Relaxed surfaces of ZrNiH3 (Cmcm)

Miller indices refer to the conventional cell with roughly a = 3.5 Å, b = 10.4 Å, c = 4.3 Å. A slab's termination, or an adsorbate's site, needn't be the most stable one. Unless it was free, the lattice is the bulk crystal's, which may come from another functional.

A (010) slab (18 H, 6 Ni and 6 Zr atoms), relaxed in r2SCAN:
30
Lattice="3.5029 0 0 0 4.3 0 0 0 29.3604" pbc="T T F"
H 0 2.222 7.443
H 0 4.228 7.443
Zr 1.751 3.225 8.186
Ni 0 1.075 8.571
H 1.751 1.075 8.641
Ni 0 3.225 10.181
H 1.751 3.225 10.245
Zr 1.751 1.075 10.902
H 0 0.022 11.414
H 0 2.128 11.414
H 1.751 0 12.727
H 1.751 2.15 12.727
Zr 0 3.225 13.235
H 0 1.075 13.958
Ni 1.751 1.075 13.951
H 0 3.225 15.403
Ni 1.751 3.225 15.409
Zr 0 1.075 16.125
H 1.751 0 16.633
H 1.751 2.15 16.633
H 0 2.172 17.946
H 0 4.278 17.946
Zr 1.751 3.225 18.459
H 1.751 1.075 19.116
Ni 0 1.075 19.179
H 1.751 3.225 20.72
Ni 0 3.225 20.789
Zr 1.751 1.075 21.174
H 0 0.072 21.917
H 0 2.078 21.917

A (021) slab (24 H, 8 Ni and 8 Zr atoms), relaxed in r2SCAN:
40
Lattice="3.5029 0 0 -1.7514 6.7697 0 0 0 27.5451" pbc="T T F"
H 0 4.314 7.322
H 1.751 2.488 7.431
Ni 0 2.731 7.706
H 1.751 6.561 8.135
Zr 1.751 4.402 8.693
Zr 1.751 0.867 8.883
H 0 5.566 9.171
H 0 1.153 10.021
H 1.751 2.766 10.111
Ni 0 2.801 10.166
Ni 0 5.268 10.791
H 1.751 5.286 10.805
H 1.751 0.135 10.869
H 0 2.518 11.745
Zr 0 0.423 12.005
Zr 1.752 3.609 12.207
H 1.751 1.497 12.534
H 0 3.898 13.353
Ni 0 5.53 13.41
H 1.752 5.534 13.4
H 0 1.236 14.145
Ni 1.751 1.24 14.136
H 1.752 2.872 14.192
H 0 5.272 15.011
Zr 0 3.16 15.338
Zr 1.752 6.347 15.54
H 1.751 4.252 15.8
H 0 1.484 16.74
H 0 6.635 16.676
Ni 1.752 1.502 16.754
H 0 4.004 17.434
Ni 1.751 3.969 17.379
H 1.752 5.617 17.524
H 1.752 1.203 18.374
Zr 0 5.902 18.662
Zr 0 2.367 18.852
H 0 0.208 19.41
Ni 1.752 4.038 19.839
H 0 4.282 20.114
H 1.752 2.456 20.223

A (041) slab (30 H, 10 Ni and 10 Zr atoms), relaxed in r2SCAN:
50
Lattice="3.5029 0 0 -1.7514 10.0648 0 0 0 27.2664" pbc="T T F"
H 0 1.856 7.263
H 1.752 0.168 7.965
Ni 0 0.498 8.163
H 0 3.655 8.518
Zr 1.751 2.331 8.604
H 1.752 8.017 9.506
H 0 5.642 9.664
Zr 0 9.245 9.893
Ni 0 4.08 10.049
H 1.751 4.059 10.116
H 1.751 1.377 10.457
Ni 0 1.452 10.461
Zr 1.752 6.246 10.741
H 0 7.397 10.825
H 1.752 9.899 10.868
H 0 1.736 12.037
H 0 9.252 11.995
Zr 1.751 2.911 12.086
Ni 0 5.102 12.537
H 1.751 5.106 12.547
Ni 0 7.678 12.454
H 1.752 7.702 12.452
Zr 1.752 9.893 12.968
H 1.751 1.033 13.105
H 0 3.547 13.061
H 1.752 2.843 14.205
H 0 5.358 14.162
Zr 1.751 6.562 14.298
H 0 1.284 14.72
Ni 1.752 1.289 14.729
Ni 0 8.777 14.812
H 1.751 8.753 14.815
Zr 0 3.479 15.18
H 1.751 4.655 15.23
H 0 7.203 15.271
H 1.751 6.556 16.398
H 0 9.059 16.442
Zr 0 0.145 16.525
Ni 1.752 4.939 16.805
H 0 5.014 16.809
H 0 2.332 17.151
Ni 1.751 2.31 17.218
Zr 0 7.21 17.374
H 1.751 0.749 17.602
H 1.751 8.438 17.761
H 1.751 2.736 18.748
Zr 0 4.06 18.662
Ni 1.751 5.893 19.103
H 0 6.223 19.301
H 1.751 4.534 20.004

A (011) slab (36 H, 12 Ni and 12 Zr atoms), relaxed in r2SCAN:
60
Lattice="3.5029 0 0 0 11.307 0 0 0 28.4078" pbc="T T F"
H 0 4.889 8.159
H 0 7.111 8.385
H 0 10.643 8.819
Zr 1.751 6.013 8.928
H 1.751 8.094 8.936
H 1.751 1.092 9.239
Ni 1.751 10.79 9.183
H 1.751 3.901 9.461
Ni 0 4.025 9.513
Zr 0 8.706 9.803
Zr 0 0.796 10.566
H 0 2.965 10.696
Ni 0 6.012 11.028
H 1.751 5.98 11.034
H 1.751 8.67 11.027
H 1.751 1.782 11.397
H 0 7.51 11.525
H 0 10.206 11.576
Ni 1.751 10.163 11.59
Zr 1.751 3.894 11.677
Zr 1.751 7.393 12.688
H 0 1.062 12.897
Ni 1.751 1.067 12.873
H 0 3.833 12.866
H 1.751 9.498 13.059
H 1.751 2.615 13.399
Ni 0 5.371 13.482
H 1.751 5.354 13.453
H 0 8.291 13.492
Zr 0 10.394 13.819
Zr 0 2.548 14.589
H 0 4.651 14.915
Ni 0 7.571 14.925
H 1.751 7.588 14.955
H 1.751 10.328 15.009
H 1.751 3.444 15.349
H 0 0.574 15.511
Ni 1.751 0.568 15.535
H 0 9.109 15.542
Zr 1.751 5.549 15.72
Zr 1.751 9.049 16.731
H 0 2.736 16.832
Ni 1.751 2.78 16.817
H 0 5.432 16.883
H 1.751 11.16 17.01
H 1.751 4.273 17.381
Ni 0 6.93 17.38
H 1.751 6.962 17.374
H 0 9.978 17.712
Zr 0 0.839 17.842
Zr 0 4.237 18.605
Ni 0 8.917 18.895
H 1.751 9.042 18.946
H 1.751 0.543 19.169
Ni 1.751 2.152 19.224
H 1.751 4.848 19.472
Zr 1.751 6.929 19.479
H 0 2.3 19.588
H 0 5.831 20.022
H 0 8.053 20.249
